Relaxed structures: Pm-3m TmAu(100) on F-43m AgI(110)

12 cells of TmAu(100) on 5 of AgI(110), with [01-3] along [1-11]; the film is strained by +3.7% and −2.2% in the plane and −0.8% along its normal. The learned potential PET-MAD placed the film on the substrate, for up to three pairs of terminations. DFT then relaxed up to 6 Å on each side of the interface, with the rest of the substrate held and the rest of the film rigid, and the same atoms of each slab alone.

The interface (40 Ag, 48 Au, 40 I and 48 Tm atoms), relaxed in r2SCAN+rVV10:
176
Lattice="-9.2098 6.5123 0 -4.6049 -13.0246 0 0 0 43.2" pbc="T T F"
I -5 -11.309 6.54
I -9.605 -4.796 6.54
I -5 -4.796 6.54
I -9.605 1.716 6.54
I -5 1.716 6.54
Ag -7.34 -10.465 7.871
Ag -11.945 -3.953 7.871
Ag -7.34 -3.953 7.871
Ag -2.735 -3.953 7.871
Ag -7.34 2.559 7.871
Ag -13.541 -6.312 8.767
Ag -8.937 -6.312 8.767
Ag -4.332 -6.312 8.767
Ag -8.937 0.201 8.767
Ag -4.332 0.201 8.767
I -11.331 -7.994 9.048
I -6.726 -7.994 9.048
I -11.331 -1.482 9.048
I -6.726 -1.482 9.048
I -2.121 -1.482 9.048
I -4.605 -11.397 11.246
Ag -6.907 -9.768 11.246
I -9.21 -4.884 11.246
I -4.605 -4.884 11.246
Ag -11.512 -3.256 11.246
Ag -6.907 -3.256 11.246
Ag -2.302 -3.256 11.246
I -9.21 1.628 11.246
I -4.605 1.628 11.246
Ag -6.907 3.256 11.246
I -6.907 -8.14 13.549
Ag -9.21 -6.512 13.549
Ag -4.605 -6.512 13.549
I -11.512 -1.628 13.549
I -6.907 -1.628 13.549
I -2.302 -1.628 13.549
Ag -9.21 0 13.549
Ag -4.605 0 13.549
Ag 0 0 13.549
I -6.907 4.884 13.549
I -4.605 -11.397 15.851
Ag -6.907 -9.768 15.851
I -9.21 -4.884 15.851
I -4.605 -4.884 15.851
Ag -11.512 -3.256 15.851
Ag -6.907 -3.256 15.851
Ag -2.302 -3.256 15.851
I -9.21 1.628 15.851
I -4.605 1.628 15.851
Ag -6.907 3.256 15.851
I -6.907 -8.14 18.154
Ag -9.21 -6.512 18.154
Ag -4.605 -6.512 18.154
I -11.512 -1.628 18.154
I -6.907 -1.628 18.154
I -2.302 -1.628 18.154
Ag -9.21 0 18.154
Ag -4.605 0 18.154
Ag 0 0 18.154
I -6.907 4.884 18.154
Ag -6.989 -11.089 18.568
I -9.651 -4.331 19.92
I -4.266 -4.588 20.036
I -4.539 -11.05 20.166
I -8.839 1.871 20.18
Ag -6.94 -3.959 20.385
I -4.324 1.727 20.757
Ag -1.184 -0.968 20.851
Ag -7.796 4.572 20.894
I -6.167 -8.453 22.296
I -9.846 -7.407 22.254
I -3.803 -1.815 22.303
I -7.538 -1.105 22.269
I -11.253 -0.167 22.253
Ag -11.836 -3.63 22.411
Ag -6.656 2.297 22.456
Ag -5.625 -5.181 22.58
Ag -9.635 3.459 22.631
Ag -13.207 -6.404 22.657
Ag -8.541 -4.387 22.676
Tm -8.705 -9.674 24.076
Tm -2.94 -4.244 24.205
Tm -8.718 1.086 24.25
Tm -5.104 -10.704 24.315
Tm -9.918 -2.145 24.324
Tm -1.68 -0.917 24.292
Tm -5.229 0.147 24.258
Tm -4.019 -7.581 24.42
Tm -6.446 -3.108 24.392
Tm -7.501 4.417 24.352
Tm -7.458 -6.447 24.466
Tm -10.908 -5.386 24.491
Au -2.922 1.285 25.564
Au -9.873 3.27 25.741
Au -5.072 -5.284 25.8
Au -13.318 -6.406 25.988
Au -8.647 -4.189 25.995
Au -6.243 2.274 25.999
Au -9.785 -7.608 26.115
Au -12.056 -3.19 26.108
Au -4.073 -2.146 26.102
Au -10.98 0.123 26.067
Au -6.378 -8.634 26.164
Au -7.529 -0.982 26.151
Tm -8.632 -9.751 27.719
Tm -2.883 -4.256 27.734
Tm -1.774 -1.002 27.707
Tm -5.199 0.075 27.722
Tm -8.649 1.223 27.716
Tm -7.53 4.415 27.74
Tm -5.208 -10.804 27.758
Tm -4.091 -7.494 27.768
Tm -7.511 -6.423 27.792
Tm -10.944 -5.362 27.81
Tm -6.338 -3.217 27.774
Tm -9.803 -2.071 27.766
Au -6.356 -8.61 29.471
Au -9.81 -7.524 29.471
Au -13.263 -6.439 29.471
Au -5.205 -5.353 29.471
Au -8.658 -4.268 29.471
Au -12.112 -3.183 29.471
Au -4.053 -2.097 29.471
Au -7.507 -1.012 29.471
Au -10.961 0.073 29.471
Au -2.902 1.159 29.471
Au -6.356 2.244 29.471
Au -9.81 3.33 29.471
Tm -5.205 -10.78 31.211
Tm -8.658 -9.695 31.211
Tm -4.053 -7.524 31.211
Tm -7.507 -6.439 31.211
Tm -10.961 -5.353 31.211
Tm -2.902 -4.268 31.211
Tm -6.356 -3.183 31.211
Tm -9.81 -2.097 31.211
Tm -1.751 -1.012 31.211
Tm -5.205 0.073 31.211
Tm -8.658 1.159 31.211
Tm -7.507 4.415 31.211
Au -6.356 -8.607 32.992
Au -9.809 -7.521 32.992
Au -13.263 -6.436 32.992
Au -5.205 -5.35 32.992
Au -8.658 -4.265 32.992
Au -12.112 -3.18 32.992
Au -4.053 -2.094 32.992
Au -7.507 -1.009 32.992
Au -10.961 0.076 32.992
Au -2.902 1.162 32.992
Au -6.356 2.247 32.992
Au -9.809 3.333 32.992
Tm -5.212 -10.783 34.838
Tm -8.666 -9.697 34.838
Tm -4.061 -7.527 34.838
Tm -7.515 -6.441 34.838
Tm -10.968 -5.356 34.838
Tm -2.91 -4.271 34.838
Tm -6.364 -3.185 34.838
Tm -9.817 -2.1 34.838
Tm -1.759 -1.014 34.838
Tm -5.212 0.071 34.838
Tm -8.666 1.156 34.838
Tm -7.515 4.413 34.838
Au -6.367 -8.611 36.425
Au -9.82 -7.525 36.425
Au -13.274 -6.44 36.425
Au -5.215 -5.355 36.425
Au -8.669 -4.269 36.425
Au -12.123 -3.184 36.425
Au -4.064 -2.099 36.425
Au -7.518 -1.013 36.425
Au -10.972 0.072 36.425
Au -2.913 1.158 36.425
Au -6.367 2.243 36.425
Au -9.82 3.328 36.425

The strained slab of Pm-3m TmAu(100) alone (48 Au and 48 Tm atoms), relaxed in r2SCAN+rVV10:
96
Lattice="-9.2098 6.5123 0 -4.6049 -13.0246 0 0 0 25.6" pbc="T T F"
Tm -5.194 -10.758 6.948
Tm -8.654 -9.686 6.932
Tm -7.504 -6.418 6.928
Tm -10.964 -5.346 6.948
Tm -2.903 -4.261 6.946
Tm -6.34 -3.165 6.946
Tm -9.802 -2.086 6.923
Tm -1.749 -0.996 6.92
Tm -5.212 0.087 6.945
Tm -8.65 1.18 6.944
Tm -4.053 -7.511 6.952
Tm -7.496 4.428 6.952
Au -6.364 -8.585 8.388
Au -9.792 -7.516 8.389
Au -13.274 -6.434 8.388
Au -5.21 -5.344 8.403
Au -8.648 -4.25 8.382
Au -12.092 -3.16 8.395
Au -4.034 -2.073 8.395
Au -7.516 -1.004 8.4
Au -10.95 0.077 8.373
Au -2.902 1.168 8.381
Au -6.343 2.263 8.409
Au -9.809 3.354 8.373
Tm -5.201 -10.757 10.307
Tm -8.66 -9.681 10.3
Tm -4.047 -7.505 10.319
Tm -7.502 -6.424 10.298
Tm -10.96 -5.348 10.308
Tm -2.894 -4.255 10.312
Tm -6.348 -3.168 10.305
Tm -9.808 -2.086 10.298
Tm -1.747 -0.995 10.297
Tm -5.207 0.087 10.305
Tm -8.663 1.176 10.31
Tm -7.509 4.427 10.319
Au -6.355 -8.596 12.027
Au -9.809 -7.511 12.027
Au -13.262 -6.426 12.027
Au -5.204 -5.34 12.027
Au -8.657 -4.255 12.027
Au -12.111 -3.169 12.027
Au -4.052 -2.084 12.027
Au -7.506 -0.999 12.027
Au -10.96 0.087 12.027
Au -2.901 1.172 12.027
Au -6.355 2.258 12.027
Au -9.809 3.343 12.027
Tm -5.204 -10.767 13.768
Tm -8.657 -9.682 13.768
Tm -4.052 -7.511 13.768
Tm -7.506 -6.426 13.768
Tm -10.96 -5.34 13.768
Tm -2.901 -4.255 13.768
Tm -6.355 -3.169 13.768
Tm -9.809 -2.084 13.768
Tm -1.75 -0.999 13.768
Tm -5.204 0.087 13.768
Tm -8.657 1.172 13.768
Tm -7.506 4.428 13.768
Au -6.355 -8.593 15.548
Au -9.808 -7.508 15.548
Au -13.262 -6.423 15.548
Au -5.204 -5.337 15.548
Au -8.657 -4.252 15.548
Au -12.111 -3.166 15.548
Au -4.052 -2.081 15.548
Au -7.506 -0.996 15.548
Au -10.96 0.09 15.548
Au -2.901 1.175 15.548
Au -6.355 2.261 15.548
Au -9.808 3.346 15.548
Tm -5.211 -10.77 17.394
Tm -8.665 -9.684 17.394
Tm -4.06 -7.513 17.394
Tm -7.514 -6.428 17.394
Tm -10.967 -5.343 17.394
Tm -2.909 -4.257 17.394
Tm -6.362 -3.172 17.394
Tm -9.816 -2.086 17.394
Tm -1.758 -1.001 17.394
Tm -5.211 0.084 17.394
Tm -8.665 1.17 17.394
Tm -7.514 4.426 17.394
Au -6.366 -8.598 18.981
Au -9.819 -7.512 18.981
Au -13.273 -6.427 18.981
Au -5.214 -5.341 18.981
Au -8.668 -4.256 18.981
Au -12.122 -3.171 18.981
Au -4.063 -2.085 18.981
Au -7.517 -1 18.981
Au -10.97 0.086 18.981
Au -2.912 1.171 18.981
Au -6.366 2.256 18.981
Au -9.819 3.342 18.981

The interface (40 Ag, 48 Au, 40 I and 48 Tm atoms), relaxed in r2SCAN+rVV10:
176
Lattice="-9.2098 6.5123 0 -4.6049 -13.0246 0 0 0 43.2" pbc="T T F"
I -5 -11.309 6.519
I -9.605 -4.796 6.519
I -5 -4.796 6.519
I -9.605 1.716 6.519
I -5 1.716 6.519
Ag -7.34 -10.465 7.849
Ag -11.945 -3.953 7.849
Ag -7.34 -3.953 7.849
Ag -2.735 -3.953 7.849
Ag -7.34 2.559 7.849
Ag -13.541 -6.312 8.745
Ag -8.937 -6.312 8.745
Ag -4.332 -6.312 8.745
Ag -8.937 0.201 8.745
Ag -4.332 0.201 8.745
I -11.331 -7.994 9.026
I -6.726 -7.994 9.026
I -11.331 -1.482 9.026
I -6.726 -1.482 9.026
I -2.121 -1.482 9.026
I -4.605 -11.397 11.225
Ag -6.907 -9.768 11.225
I -9.21 -4.884 11.225
I -4.605 -4.884 11.225
Ag -11.512 -3.256 11.225
Ag -6.907 -3.256 11.225
Ag -2.302 -3.256 11.225
I -9.21 1.628 11.225
I -4.605 1.628 11.225
Ag -6.907 3.256 11.225
I -6.907 -8.14 13.527
Ag -9.21 -6.512 13.527
Ag -4.605 -6.512 13.527
I -11.512 -1.628 13.527
I -6.907 -1.628 13.527
I -2.302 -1.628 13.527
Ag -9.21 0 13.527
Ag -4.605 0 13.527
Ag 0 0 13.527
I -6.907 4.884 13.527
I -4.605 -11.397 15.829
Ag -6.907 -9.768 15.829
I -9.21 -4.884 15.829
I -4.605 -4.884 15.829
Ag -11.512 -3.256 15.829
Ag -6.907 -3.256 15.829
Ag -2.302 -3.256 15.829
I -9.21 1.628 15.829
I -4.605 1.628 15.829
Ag -6.907 3.256 15.829
I -6.907 -8.14 18.132
Ag -9.21 -6.512 18.132
Ag -4.605 -6.512 18.132
I -11.512 -1.628 18.132
I -6.907 -1.628 18.132
I -2.302 -1.628 18.132
Ag -9.21 0 18.132
Ag -4.605 0 18.132
Ag 0 0 18.132
I -6.907 4.884 18.132
I -9.222 -4.495 20.142
Ag -6.905 -10.102 20.229
I -4.531 -4.719 20.248
I -8.991 1.907 20.23
I -4.836 1.86 20.282
I -4.487 -11.639 20.538
Ag -11.732 -3.158 20.603
Ag -2.111 -3.21 20.594
Ag -6.791 -3.114 20.658
Ag -7.272 4.159 21.067
I -11.069 -0.95 22.204
I -9.629 -7.579 22.384
I -3.225 -1.329 22.355
I -5.914 -8.578 22.512
I -7.132 -1.011 22.497
Ag -12.884 -6.678 22.822
Ag -9.4 3.345 22.812
Ag -4.833 -5.363 22.947
Ag -8.304 -4.393 22.869
Ag -6.12 2.179 22.86
Au -2.454 -4.333 24.22
Au -10.735 -5.262 24.301
Au -4.754 -10.985 24.389
Au -8.41 -9.949 24.378
Au -3.72 -7.533 24.438
Au -6.07 -3.405 24.441
Au -9.551 -2.324 24.408
Au -1.207 -1.013 24.447
Au -4.821 0.185 24.435
Au -8.334 1.26 24.433
Au -7.268 4.272 24.424
Au -7.103 -6.335 24.451
Tm -9.482 -7.569 25.706
Tm -3.681 -2.2 25.707
Tm -6.022 -8.714 25.768
Tm -7.192 -1.065 25.762
Tm -10.649 0.054 25.812
Tm -11.778 -3.254 25.947
Tm -2.533 1.099 25.942
Tm -12.887 -6.487 25.991
Tm -4.863 -5.414 26.018
Tm -8.34 -4.327 25.998
Tm -6.011 2.177 26.018
Tm -9.437 3.299 25.967
Au -7.23 -6.625 27.617
Au -5.991 -3.135 27.628
Au -4.833 -0.119 27.625
Au -4.866 -10.795 27.74
Au -8.312 -9.674 27.679
Au -10.583 -5.449 27.722
Au -2.542 -4.318 27.703
Au -9.454 -2.042 27.681
Au -1.582 -1.117 27.685
Au -8.389 1.027 27.699
Au -7.01 4.421 27.665
Au -3.713 -7.632 27.766
Tm -6.019 -8.671 29.387
Tm -9.472 -7.586 29.387
Tm -12.926 -6.5 29.387
Tm -4.867 -5.415 29.387
Tm -8.321 -4.329 29.387
Tm -11.775 -3.244 29.387
Tm -3.716 -2.159 29.387
Tm -7.17 -1.073 29.387
Tm -10.624 0.012 29.387
Tm -2.565 1.097 29.387
Tm -6.019 2.183 29.387
Tm -9.472 3.268 29.387
Au -4.867 -10.842 31.128
Au -8.321 -9.756 31.128
Au -3.716 -7.586 31.128
Au -7.17 -6.5 31.128
Au -10.624 -5.415 31.128
Au -2.565 -4.329 31.128
Au -6.019 -3.244 31.128
Au -9.472 -2.159 31.128
Au -1.414 -1.073 31.128
Au -4.867 0.012 31.128
Au -8.321 1.097 31.128
Au -7.17 4.354 31.128
Tm -6.017 -8.669 32.935
Tm -9.47 -7.584 32.935
Tm -12.924 -6.499 32.935
Tm -4.865 -5.413 32.935
Tm -8.319 -4.328 32.935
Tm -11.773 -3.242 32.935
Tm -3.714 -2.157 32.935
Tm -7.168 -1.072 32.935
Tm -10.621 0.014 32.935
Tm -2.563 1.099 32.935
Tm -6.017 2.184 32.935
Tm -9.47 3.27 32.935
Au -4.868 -10.837 34.843
Au -8.322 -9.752 34.843
Au -3.717 -7.581 34.843
Au -7.17 -6.496 34.843
Au -10.624 -5.411 34.843
Au -2.565 -4.325 34.843
Au -6.019 -3.24 34.843
Au -9.473 -2.154 34.843
Au -1.414 -1.069 34.843
Au -4.868 0.016 34.843
Au -8.322 1.102 34.843
Au -7.17 4.358 34.843
Tm -6.017 -8.667 36.478
Tm -9.47 -7.582 36.478
Tm -12.924 -6.496 36.478
Tm -4.865 -5.411 36.478
Tm -8.319 -4.325 36.478
Tm -11.773 -3.24 36.478
Tm -3.714 -2.155 36.478
Tm -7.168 -1.069 36.478
Tm -10.622 0.016 36.478
Tm -2.563 1.101 36.478
Tm -6.017 2.187 36.478
Tm -9.47 3.272 36.478

The strained slab of Pm-3m TmAu(100) alone (48 Au and 48 Tm atoms), relaxed in r2SCAN+rVV10:
96
Lattice="-9.2098 6.5123 0 -4.6049 -13.0246 0 0 0 25.6" pbc="T T F"
Au -4.858 -10.846 6.886
Au -8.326 -9.779 6.886
Au -3.719 -7.611 6.885
Au -7.163 -6.507 6.885
Au -10.616 -5.413 6.885
Au -2.555 -4.335 6.886
Au -6.023 -3.268 6.886
Au -9.475 -2.191 6.885
Au -1.418 -1.099 6.885
Au -4.862 0.005 6.885
Au -8.313 1.099 6.885
Au -7.174 4.322 6.885
Tm -9.473 -7.599 8.343
Tm -12.922 -6.517 8.342
Tm -4.858 -5.431 8.35
Tm -7.17 -1.087 8.343
Tm -10.618 -0.005 8.342
Tm -2.557 1.081 8.349
Tm -6.023 -8.685 8.351
Tm -8.316 -4.346 8.359
Tm -11.773 -3.258 8.359
Tm -3.72 -2.173 8.351
Tm -6.014 2.166 8.358
Tm -9.471 3.254 8.359
Au -4.857 -10.859 10.201
Au -8.324 -9.771 10.202
Au -3.721 -7.602 10.206
Au -7.155 -6.514 10.207
Au -10.642 -5.443 10.204
Au -2.555 -4.347 10.202
Au -6.022 -3.259 10.202
Au -9.446 -2.161 10.204
Au -1.417 -1.088 10.206
Au -4.853 -0.002 10.207
Au -8.338 1.07 10.204
Au -7.143 4.351 10.204
Tm -6.013 -8.687 11.861
Tm -9.467 -7.601 11.861
Tm -12.921 -6.516 11.861
Tm -4.862 -5.43 11.861
Tm -8.316 -4.345 11.861
Tm -11.77 -3.26 11.861
Tm -3.711 -2.174 11.861
Tm -7.165 -1.089 11.861
Tm -10.618 -0.004 11.861
Tm -2.56 1.082 11.861
Tm -6.013 2.167 11.861
Tm -9.467 3.253 11.861
Au -4.862 -10.857 13.602
Au -8.316 -9.772 13.602
Au -3.711 -7.601 13.602
Au -7.165 -6.516 13.602
Au -10.618 -5.43 13.602
Au -2.56 -4.345 13.602
Au -6.013 -3.26 13.602
Au -9.467 -2.174 13.602
Au -1.409 -1.089 13.602
Au -4.862 -0.004 13.602
Au -8.316 1.082 13.602
Au -7.165 4.338 13.602
Tm -6.011 -8.685 15.409
Tm -9.465 -7.6 15.409
Tm -12.919 -6.514 15.409
Tm -4.86 -5.429 15.409
Tm -8.314 -4.343 15.409
Tm -11.768 -3.258 15.409
Tm -3.709 -2.173 15.409
Tm -7.163 -1.087 15.409
Tm -10.616 -0.002 15.409
Tm -2.558 1.084 15.409
Tm -6.011 2.169 15.409
Tm -9.465 3.254 15.409
Au -4.863 -10.853 17.317
Au -8.316 -9.768 17.317
Au -3.711 -7.597 17.317
Au -7.165 -6.512 17.317
Au -10.619 -5.426 17.317
Au -2.56 -4.341 17.317
Au -6.014 -3.255 17.317
Au -9.467 -2.17 17.317
Au -1.409 -1.085 17.317
Au -4.863 0.001 17.317
Au -8.316 1.086 17.317
Au -7.165 4.342 17.317
Tm -6.012 -8.683 18.952
Tm -9.465 -7.597 18.952
Tm -12.919 -6.512 18.952
Tm -4.86 -5.426 18.952
Tm -8.314 -4.341 18.952
Tm -11.768 -3.256 18.952
Tm -3.709 -2.17 18.952
Tm -7.163 -1.085 18.952
Tm -10.616 0 18.952
Tm -2.558 1.086 18.952
Tm -6.012 2.171 18.952
Tm -9.465 3.257 18.952
